Relaxed structures: Pm-3m LaPb3(110) on P21/c La2SiO5(100)

3 cells of LaPb3(110) on 2 of La2SiO5(100), with [1-10] along [001]; the film is strained by +1.6% and +0.8% in the plane and −0.9% along its normal. The learned potential PET-MAD placed the film on the substrate, for up to three pairs of terminations. DFT then relaxed up to 6 Å on each side of the interface, with the rest of the substrate held and the rest of the film rigid, and the same atoms of each slab alone.

The strained slab of Pm-3m LaPb3(110) alone (12 La and 36 Pb atoms), relaxed in r2SCAN+rVV10:
48
Lattice="7.0117 0 0 0 15.003 0 0 0 25.6" pbc="T T F"
Pb 4.601 4.61 6.851
Pb 4.601 9.61 6.851
Pb 4.601 14.612 6.851
La 1.094 4.608 7.209
La 1.093 9.609 7.209
La 1.094 14.61 7.209
Pb 2.95 2.108 8.454
Pb 6.253 2.108 8.454
Pb 2.949 7.109 8.454
Pb 6.253 7.109 8.454
Pb 2.949 12.11 8.453
Pb 6.253 12.11 8.454
Pb 1.099 4.609 10.435
La 4.605 4.608 10.37
Pb 1.099 9.61 10.435
La 4.605 9.609 10.37
Pb 1.098 14.611 10.435
La 4.605 14.61 10.37
Pb 2.853 2.108 12.041
Pb 6.359 2.108 12.041
Pb 2.853 7.109 12.041
Pb 6.359 7.109 12.041
Pb 2.853 12.11 12.041
Pb 6.359 12.11 12.041
La 1.1 4.609 13.765
Pb 4.606 4.609 13.765
La 1.1 9.61 13.765
Pb 4.606 9.61 13.765
La 1.1 14.611 13.765
Pb 4.606 14.611 13.765
Pb 2.844 2.112 15.496
Pb 6.388 2.109 15.502
Pb 2.844 7.113 15.496
Pb 6.388 7.11 15.502
Pb 2.844 12.114 15.496
Pb 6.388 12.111 15.502
La 4.605 4.612 17.106
La 4.605 9.613 17.106
La 4.605 14.614 17.106
Pb 1.107 4.608 17.448
Pb 1.107 9.609 17.448
Pb 1.107 14.61 17.448
Pb 2.784 2.11 18.835
Pb 6.441 2.116 18.835
Pb 2.784 7.111 18.835
Pb 6.441 7.117 18.835
Pb 2.784 12.112 18.835
Pb 6.441 12.118 18.835

The interface (60 La, 120 O, 36 Pb and 24 Si atoms), relaxed in r2SCAN+rVV10:
240
Lattice="7.0117 0 0 0 15.003 0 0 0 53.76" pbc="T T F"
O 5.381 4.184 7.41
La 3.077 4.416 7.429
La 6.583 6.833 7.428
O 1.875 7.061 7.408
O 5.381 11.686 7.41
La 3.077 11.918 7.429
La 6.583 14.335 7.428
O 1.875 14.562 7.408
O 6.694 1.685 7.461
O 3.188 2.057 7.451
O 6.694 9.187 7.461
O 3.188 9.559 7.451
Si 2.995 0.573 8.04
Si 6.502 3.172 8.045
Si 2.995 8.075 8.04
Si 6.502 10.673 8.045
O 0.812 4.177 8.077
O 4.316 7.069 8.077
O 0.812 11.678 8.077
O 4.316 14.571 8.077
O 2.751 0.82 9.683
O 6.256 2.931 9.688
O 3.131 4.634 9.68
O 6.638 6.611 9.68
O 2.751 8.322 9.683
O 6.256 10.433 9.688
O 3.131 12.136 9.68
O 6.638 14.112 9.68
La 0.793 4.695 10.564
La 4.298 6.557 10.562
La 0.793 12.196 10.564
La 4.298 14.059 10.562
La 0.518 1.007 10.806
La 4.025 2.742 10.81
La 0.518 8.509 10.806
La 4.025 10.243 10.81
O 5.261 0.927 11.691
O 1.755 2.817 11.693
O 5.261 8.428 11.691
O 1.755 10.319 11.693
O 5.526 4.762 11.761
O 2.02 6.491 11.761
O 5.526 12.263 11.761
O 2.02 13.992 11.761
O 0.614 0.531 13.273
O 4.12 3.22 13.273
Si 5.333 4.335 13.324
Si 1.827 6.917 13.324
O 0.614 8.032 13.273
O 4.12 10.722 13.273
Si 5.333 11.837 13.324
Si 1.827 14.418 13.324
O 3.093 0.281 13.902
O 6.598 3.47 13.902
O 3.093 7.782 13.902
O 6.598 10.972 13.902
La 5.428 1.155 14.12
La 1.922 2.596 14.12
La 5.428 8.656 14.12
La 1.922 10.098 14.12
O 1.589 5.646 14.279
O 5.095 5.607 14.279
O 1.589 13.147 14.279
O 5.095 13.108 14.279
O 0.286 1.856 15.91
O 3.792 1.895 15.91
O 0.286 9.357 15.91
O 3.792 9.396 15.91
La 6.964 4.905 16.069
La 3.458 6.347 16.069
La 6.964 12.407 16.069
La 3.458 13.848 16.069
O 2.288 4.032 16.287
O 5.793 7.221 16.287
O 2.288 11.533 16.287
O 5.793 14.722 16.287
Si 0.047 0.585 16.865
Si 3.553 3.166 16.865
O 4.766 4.281 16.916
O 1.26 6.971 16.916
Si 0.047 8.086 16.865
Si 3.553 10.668 16.865
O 4.766 11.783 16.916
O 1.26 14.472 16.916
O 6.862 0.994 18.442
O 3.356 2.757 18.442
O 6.862 8.495 18.442
O 3.356 10.259 18.442
O 0.116 4.699 18.497
O 3.622 6.553 18.497
O 0.116 12.201 18.497
O 3.622 14.055 18.497
La 4.862 4.686 19.39
La 1.357 6.566 19.39
La 4.862 12.187 19.39
La 1.357 14.068 19.39
La 4.567 0.935 19.593
La 1.062 2.816 19.593
La 4.567 8.437 19.593
La 1.062 10.317 19.593
O 2.303 0.948 20.486
O 5.808 2.802 20.486
O 2.568 4.744 20.541
O 6.074 6.508 20.541
O 2.303 8.45 20.486
O 5.808 10.304 20.486
O 2.568 12.246 20.541
O 6.074 14.009 20.541
O 4.664 0.531 22.067
O 1.158 3.22 22.067
Si 2.371 4.335 22.118
Si 5.877 6.917 22.118
O 4.664 8.032 22.067
O 1.158 10.722 22.067
Si 2.371 11.837 22.118
Si 5.877 14.418 22.118
O 0.131 0.281 22.696
O 3.637 3.47 22.696
O 0.131 7.782 22.696
O 3.637 10.972 22.696
La 2.466 1.155 22.913
La 5.972 2.596 22.913
La 2.466 8.656 22.913
La 5.972 10.098 22.913
O 2.132 5.607 23.073
O 5.638 5.646 23.073
O 2.132 13.108 23.073
O 5.638 13.147 23.073
O 0.83 1.895 24.704
O 4.335 1.856 24.704
O 0.83 9.396 24.704
O 4.335 9.357 24.704
La 4.002 4.905 24.863
La 0.496 6.347 24.863
La 4.002 12.407 24.863
La 0.496 13.848 24.863
O 6.337 4.032 25.081
O 2.831 7.221 25.081
O 6.337 11.533 25.081
O 2.831 14.722 25.081
Si 4.097 0.585 25.659
Si 0.591 3.166 25.659
O 1.804 4.281 25.71
O 5.31 6.971 25.71
Si 4.097 8.086 25.659
Si 0.591 10.668 25.659
O 1.804 11.783 25.71
O 5.31 14.472 25.71
O 3.893 0.975 27.238
O 0.402 2.728 27.224
O 3.912 8.529 27.224
O 0.386 10.274 27.238
O 4.178 4.683 27.276
O 0.668 6.575 27.276
O 4.154 12.187 27.321
O 0.645 14.054 27.317
La 1.907 4.737 28.166
La 5.413 6.518 28.164
La 1.874 12.224 28.196
La 5.378 14.023 28.194
La 1.61 0.928 28.437
La 5.133 2.813 28.372
La 1.625 8.44 28.376
La 5.12 10.317 28.455
O 2.821 2.829 29.226
O 3.164 6.653 29.24
O 6.317 0.911 29.292
O 6.679 4.612 29.262
O 6.334 8.415 29.252
O 2.813 10.337 29.319
O 6.625 12.165 29.411
O 3.108 14.072 29.401
O 5.148 3.304 30.844
Si 6.441 4.355 30.895
Si 2.938 6.887 30.878
O 1.651 7.948 30.86
O 1.605 0.502 30.961
O 5.122 10.748 30.981
Si 6.418 11.783 31.021
Si 2.899 14.469 31.007
O 4.09 0.458 31.519
La 2.888 3.049 31.526
O 0.542 3.314 31.504
O 2.736 5.417 31.48
O 6.25 5.815 31.53
O 4.069 7.913 31.477
La 6.354 0.942 31.588
La 6.403 8.177 31.553
La 2.863 10.293 31.606
O 0.596 10.8 31.557
O 2.652 13.072 31.809
O 6.178 13.194 31.8
Pb 5.274 13.12 34.033
Pb 1.703 13.158 34.024
Pb 1.226 3.069 34.523
Pb 4.932 3.071 34.467
Pb 1.514 8.084 34.501
Pb 4.631 8.083 34.563
Pb 3.223 0.511 35.725
Pb 3.162 10.746 35.768
Pb 3.113 5.518 35.859
La 6.697 0.505 36.149
La 6.665 10.618 36.07
La 6.624 5.607 36.188
Pb 4.869 3.027 37.749
Pb 1.445 8.149 37.746
Pb 1.397 3.034 37.79
Pb 4.915 8.13 37.822
Pb 1.416 13.066 37.771
Pb 4.911 13.085 37.764
La 3.137 0.581 39.505
Pb 6.643 0.581 39.505
La 3.137 5.582 39.505
Pb 6.643 5.582 39.505
La 3.137 10.583 39.505
Pb 6.643 10.583 39.505
Pb 1.384 3.081 41.229
Pb 4.89 3.081 41.229
Pb 1.384 8.082 41.229
Pb 4.89 8.082 41.229
Pb 1.384 13.083 41.229
Pb 4.89 13.083 41.229
Pb 3.14 0.583 42.793
Pb 3.14 5.584 42.793
Pb 3.14 10.585 42.793
La 6.639 0.578 42.891
La 6.639 5.579 42.891
La 6.639 10.58 42.891
Pb 1.226 3.078 44.806
Pb 5.03 3.078 44.813
Pb 1.226 8.079 44.806
Pb 5.03 8.079 44.813
Pb 1.226 13.08 44.806
Pb 5.03 13.08 44.813
La 3.122 0.58 45.982
La 3.122 5.581 45.982
La 3.122 10.582 45.982
Pb 6.635 0.582 46.51
Pb 6.635 5.583 46.51
Pb 6.635 10.584 46.51

The strained slab of Pm-3m LaPb3(110) alone (12 La and 36 Pb atoms), relaxed in r2SCAN+rVV10:
48
Lattice="7.0117 0 0 0 15.003 0 0 0 25.6" pbc="T T F"
Pb 1.496 3.063 6.719
Pb 4.762 3.065 6.719
Pb 1.496 8.064 6.719
Pb 4.762 8.066 6.719
Pb 1.496 13.065 6.719
Pb 4.762 13.067 6.719
Pb 3.129 0.563 8.175
Pb 3.129 5.564 8.175
Pb 3.129 10.565 8.175
La 6.633 0.563 8.471
La 6.633 5.564 8.471
La 6.633 10.565 8.471
Pb 1.375 3.064 10.102
Pb 4.884 3.064 10.104
Pb 1.375 8.065 10.102
Pb 4.884 8.065 10.104
Pb 1.375 13.066 10.102
Pb 4.884 13.066 10.104
La 3.126 0.563 11.834
Pb 6.631 0.563 11.834
La 3.126 5.564 11.834
Pb 6.631 5.564 11.834
La 3.126 10.565 11.834
Pb 6.631 10.565 11.834
Pb 1.373 3.063 13.558
Pb 4.879 3.063 13.558
Pb 1.373 8.064 13.558
Pb 4.879 8.064 13.558
Pb 1.373 13.065 13.558
Pb 4.879 13.065 13.558
Pb 3.129 0.566 15.121
Pb 3.129 5.566 15.121
Pb 3.129 10.568 15.121
La 6.627 0.56 15.22
La 6.627 5.561 15.22
La 6.627 10.562 15.22
Pb 1.215 3.06 17.134
Pb 5.019 3.06 17.142
Pb 1.215 8.061 17.134
Pb 5.019 8.061 17.142
Pb 1.215 13.062 17.134
Pb 5.019 13.062 17.142
La 3.111 0.562 18.311
La 3.111 5.563 18.311
La 3.111 10.564 18.311
Pb 6.623 0.564 18.838
Pb 6.623 5.565 18.838
Pb 6.623 10.566 18.838

The interface (60 La, 120 O, 36 Pb and 24 Si atoms), relaxed in r2SCAN+rVV10:
240
Lattice="7.0117 0 0 0 15.003 0 0 0 53.76" pbc="T T F"
O 6.694 1.685 7.028
O 3.188 2.057 7.018
O 5.381 4.184 6.978
La 3.077 4.416 6.997
La 6.583 6.833 6.995
O 1.875 7.061 6.975
O 6.694 9.187 7.028
O 3.188 9.559 7.018
O 5.381 11.686 6.978
La 3.077 11.918 6.997
La 6.583 14.335 6.995
O 1.875 14.562 6.975
Si 2.995 0.573 7.608
Si 6.502 3.172 7.612
O 0.812 4.177 7.645
O 4.316 7.069 7.644
Si 2.995 8.075 7.608
Si 6.502 10.673 7.612
O 0.812 11.678 7.645
O 4.316 14.571 7.644
O 3.131 4.634 9.248
O 6.638 6.611 9.247
O 3.131 12.136 9.248
O 6.638 14.112 9.247
O 2.751 0.82 9.251
O 6.256 2.931 9.255
O 2.751 8.322 9.251
O 6.256 10.433 9.255
La 0.793 4.695 10.131
La 4.298 6.557 10.129
La 0.793 12.196 10.131
La 4.298 14.059 10.129
La 0.518 1.007 10.374
La 4.025 2.742 10.378
La 0.518 8.509 10.374
La 4.025 10.243 10.378
O 5.261 0.927 11.259
O 1.755 2.817 11.261
O 5.526 4.762 11.328
O 2.02 6.491 11.328
O 5.261 8.428 11.259
O 1.755 10.319 11.261
O 5.526 12.263 11.328
O 2.02 13.992 11.328
O 0.614 0.531 12.84
O 4.12 3.22 12.84
O 0.614 8.032 12.84
O 4.12 10.722 12.84
Si 5.333 4.335 12.892
Si 1.827 6.917 12.892
Si 5.333 11.837 12.892
Si 1.827 14.418 12.892
O 3.093 0.281 13.469
O 6.598 3.47 13.469
O 3.093 7.782 13.469
O 6.598 10.972 13.469
La 5.428 1.155 13.687
La 1.922 2.596 13.687
La 5.428 8.656 13.687
La 1.922 10.098 13.687
O 1.589 5.646 13.847
O 5.095 5.607 13.847
O 1.589 13.147 13.847
O 5.095 13.108 13.847
O 0.286 1.856 15.477
O 3.792 1.895 15.477
O 0.286 9.357 15.477
O 3.792 9.396 15.477
La 6.964 4.905 15.637
La 3.458 6.347 15.637
La 6.964 12.407 15.637
La 3.458 13.848 15.637
O 2.288 4.032 15.854
O 5.793 7.221 15.854
O 2.288 11.533 15.854
O 5.793 14.722 15.854
Si 0.047 0.585 16.432
Si 3.553 3.166 16.432
Si 0.047 8.086 16.432
Si 3.553 10.668 16.432
O 4.766 4.281 16.483
O 1.26 6.971 16.483
O 4.766 11.783 16.483
O 1.26 14.472 16.483
O 6.862 0.994 18.009
O 3.356 2.757 18.009
O 6.862 8.495 18.009
O 3.356 10.259 18.009
O 0.116 4.699 18.065
O 3.622 6.553 18.065
O 0.116 12.201 18.065
O 3.622 14.055 18.065
La 4.862 4.686 18.957
La 1.357 6.566 18.957
La 4.862 12.187 18.957
La 1.357 14.068 18.957
La 4.567 0.935 19.16
La 1.062 2.816 19.16
La 4.567 8.437 19.16
La 1.062 10.317 19.16
O 2.303 0.948 20.053
O 5.808 2.802 20.053
O 2.568 4.744 20.109
O 6.074 6.508 20.109
O 2.303 8.45 20.053
O 5.808 10.304 20.053
O 2.568 12.246 20.109
O 6.074 14.009 20.109
O 4.664 0.531 21.634
O 1.158 3.22 21.634
O 4.664 8.032 21.634
O 1.158 10.722 21.634
Si 2.371 4.335 21.685
Si 5.877 6.917 21.685
Si 2.371 11.837 21.685
Si 5.877 14.418 21.685
O 0.131 0.281 22.263
O 3.637 3.47 22.263
O 0.131 7.782 22.263
O 3.637 10.972 22.263
La 2.466 1.155 22.481
La 5.972 2.596 22.481
La 2.466 8.656 22.481
La 5.972 10.098 22.481
O 2.132 5.607 22.64
O 5.638 5.646 22.64
O 2.132 13.108 22.64
O 5.638 13.147 22.64
O 0.83 1.895 24.271
O 4.335 1.856 24.271
O 0.83 9.396 24.271
O 4.335 9.357 24.271
La 4.002 4.905 24.431
La 0.496 6.347 24.431
La 4.002 12.407 24.431
La 0.496 13.848 24.431
O 6.337 4.032 24.648
O 2.831 7.221 24.648
O 6.337 11.533 24.648
O 2.831 14.722 24.648
Si 4.097 0.585 25.226
Si 0.591 3.166 25.226
Si 4.097 8.086 25.226
Si 0.591 10.668 25.226
O 1.804 4.281 25.277
O 5.31 6.971 25.277
O 1.804 11.783 25.277
O 5.31 14.472 25.277
O 3.914 0.996 26.803
O 0.406 2.756 26.803
O 3.907 8.509 26.799
O 0.392 10.252 26.802
O 4.175 4.68 26.867
O 0.665 6.57 26.872
O 4.182 12.181 26.86
O 0.658 14.064 26.855
La 5.394 6.539 27.736
La 1.888 12.216 27.721
La 5.397 14.027 27.741
La 1.902 4.735 27.752
La 1.652 0.917 27.976
La 5.145 2.82 27.965
La 1.613 8.429 28.03
La 5.125 10.316 27.994
O 6.388 0.913 28.8
O 2.845 2.832 28.838
O 6.653 4.684 28.938
O 3.149 6.636 28.864
O 6.316 8.408 28.879
O 2.822 10.339 28.851
O 6.668 12.193 28.939
O 3.103 14.038 28.882
O 1.714 0.453 30.534
O 5.183 3.205 30.468
Si 6.451 4.278 30.535
Si 2.938 6.86 30.512
O 1.599 7.84 30.529
O 5.132 10.813 30.462
Si 6.47 11.786 30.539
Si 2.977 14.368 30.519
O 4.218 0.342 30.931
O 0.604 3.251 31.045
La 6.475 0.888 31.09
La 2.909 2.97 31.132
O 2.831 5.366 31.116
O 4.084 7.865 31.111
O 0.569 10.701 31.052
La 6.375 8.291 31.198
La 2.877 10.547 31.152
O 2.792 12.961 31.292
O 6.183 5.648 31.354
O 6.394 13.174 31.373
Pb 4.971 5.431 33.431
Pb 6.632 13.105 33.705
Pb 4.621 0.537 33.845
Pb 4.984 10.494 33.886
Pb 6.675 2.983 34.721
Pb 6.687 7.882 34.885
La 2.966 12.969 35.09
La 3.115 7.952 35.25
La 3.024 2.961 35.407
Pb 1.225 0.398 36.79
Pb 1.22 5.454 36.797
Pb 4.843 5.453 36.808
Pb 1.245 10.491 36.756
Pb 4.837 0.392 36.898
Pb 4.783 10.51 36.893
La 6.511 2.946 38.53
La 6.491 7.956 38.496
Pb 3.007 12.95 38.534
Pb 3.017 2.949 38.621
Pb 2.985 7.956 38.554
La 6.52 12.946 38.554
Pb 1.283 0.45 40.263
Pb 4.789 0.45 40.263
Pb 1.283 5.451 40.263
Pb 4.789 5.451 40.263
Pb 1.283 10.452 40.263
Pb 4.789 10.452 40.263
Pb 6.519 2.95 41.918
Pb 6.519 7.951 41.918
Pb 6.519 12.952 41.918
La 3.028 2.948 41.951
La 3.028 7.949 41.951
La 3.028 12.95 41.951
Pb 1.466 0.45 43.727
Pb 4.811 0.448 43.684
Pb 4.811 5.449 43.684
Pb 1.466 5.45 43.727
Pb 1.466 10.451 43.727
Pb 4.811 10.45 43.684
La 6.535 2.953 45.223
La 6.535 7.954 45.223
La 6.535 12.955 45.223
Pb 2.99 2.951 45.78
Pb 2.99 7.952 45.78
Pb 2.99 12.953 45.78
Pb 1.213 0.453 46.854
Pb 1.213 5.454 46.854
Pb 1.213 10.455 46.854

The strained slab of Pm-3m LaPb3(110) alone (12 La and 36 Pb atoms), relaxed in r2SCAN+rVV10:
48
Lattice="7.0117 0 0 0 15.003 0 0 0 26.88" pbc="T T F"
Pb 5.09 0.471 6.837
Pb 5.09 5.473 6.837
Pb 5.09 10.473 6.837
Pb 6.699 2.975 8.01
Pb 6.699 7.976 8.009
Pb 6.699 12.977 8.009
La 3.119 2.963 8.382
La 3.118 7.964 8.382
La 3.118 12.965 8.382
Pb 1.415 0.461 10.028
Pb 4.978 0.458 9.962
Pb 1.415 5.463 10.028
Pb 4.978 5.459 9.962
Pb 1.415 10.463 10.028
Pb 4.978 10.46 9.962
Pb 3.086 2.961 11.735
La 6.597 2.96 11.745
Pb 3.085 7.962 11.736
La 6.597 7.961 11.745
Pb 3.085 12.963 11.735
La 6.597 12.962 11.745
Pb 1.395 0.461 13.449
Pb 4.901 0.461 13.449
Pb 1.395 5.462 13.449
Pb 4.901 5.462 13.449
Pb 1.395 10.463 13.449
Pb 4.901 10.463 13.449
La 3.14 2.959 15.137
Pb 6.631 2.961 15.104
La 3.14 7.96 15.137
Pb 6.631 7.962 15.104
La 3.14 12.961 15.137
Pb 6.631 12.963 15.104
Pb 1.579 0.461 16.913
Pb 4.923 0.459 16.87
Pb 1.579 5.462 16.913
Pb 4.923 5.46 16.87
Pb 1.579 10.463 16.913
Pb 4.923 10.461 16.87
La 6.647 2.964 18.409
La 6.647 7.965 18.409
La 6.647 12.966 18.409
Pb 3.102 2.962 18.966
Pb 3.102 7.963 18.966
Pb 3.102 12.964 18.966
Pb 1.325 0.464 20.04
Pb 1.325 5.465 20.04
Pb 1.325 10.466 20.04
